Relaxed crystal structures

ZrTaBN (Cmcm), relaxed in PBE:
{"group": "Cmcm", "cell": {"a": 3.251, "b": 18.182, "c": 3.197}, "sites": [["Ta", "4c", 0, 0.0694, 0.25], ["Zr", "4c", 0, 0.3183, 0.25], ["B", "4c", 0, 0.4692, 0.25], ["N", "4c", 0, 0.1913, 0.25]]}

TaNbBN (Cmcm), relaxed in PBE:
{"group": "Cmcm", "cell": {"a": 3.177, "b": 17.879, "c": 3.122}, "sites": [["Ta", "4c", 0, 0.073, 0.25], ["Nb", "4c", 0, 0.318, 0.25], ["B", "4c", 0, 0.4721, 0.25], ["N", "4c", 0, 0.1935, 0.25]]}

ThTaN3 (Pm-3m), relaxed in PBE:
{"group": "Pm-3m", "cell": {"a": 4.06}, "sites": [["Th", "1a", 0, 0, 0], ["Ta", "1b", 0.5, 0.5, 0.5], ["N", "3c", 0, 0.5, 0.5]]}

ThTaN3 (Pnma), relaxed in PBE:
{"group": "Pnma", "cell": {"a": 5.768, "b": 8.063, "c": 5.688}, "sites": [["Th", "4c", 0.0433, 0.25, 0.9941], ["Ta", "4b", 0, 0, 0.5], ["N", "4c", 0.4737, 0.25, 0.0918], ["N", "8d", 0.2993, 0.048, 0.7026]]}

ZrTaN2 (P63/mmc), relaxed in PBE:
{"group": "P6_3/mmc", "cell": {"a": 3.081, "c": 11.052}, "sites": [["Zr", "2a", 0, 0, 0], ["Ta", "2d", "1/3", "2/3", 0.75], ["N", "4f", "1/3", "2/3", 0.1313]]}

TiTaN2 (P63/mmc), relaxed in PBE:
{"group": "P6_3/mmc", "cell": {"a": 2.998, "c": 10.464}, "sites": [["Ti", "2a", 0, 0, 0], ["Ta", "2d", "1/3", "2/3", 0.75], ["N", "4f", "1/3", "2/3", 0.1208]]}

ZrTa3Nb2N3 (Cm), relaxed in PBE:
{"group": "Cm", "cell": {"a": 5.351, "b": 9.293, "c": 5.013, "beta": 89.47}, "sites": [["Zr", "2a", 0.3333, 0, 0.25], ["Nb", "4b", 0.8313, 0.1671, 0.2504], ["Ta", "2a", 0.669, 0, 0.7484], ["Ta", "4b", 0.1643, 0.1689, 0.7572], ["N", "2a", 0.9936, 0, 0.9954], ["N", "4b", 0.0003, 0.3308, 0.51]]}

Zr2Ta3B3N2 (Cmcm), relaxed in PBE:
{"group": "Cmcm", "cell": {"a": 3.279, "b": 44.621, "c": 3.196}, "sites": [["Ta", "4c", 0, 0.0284, 0.25], ["Ta", "4c", 0, 0.4308, 0.25], ["Ta", "4c", 0, 0.6262, 0.25], ["B", "4c", 0, 0.4884, 0.25], ["B", "4c", 0, 0.0861, 0.25], ["B", "4c", 0, 0.8905, 0.25], ["Zr", "4c", 0, 0.8275, 0.25], ["Zr", "4c", 0, 0.7232, 0.25], ["N", "4c", 0, 0.674, 0.25], ["N", "4c", 0, 0.7752, 0.25]]}
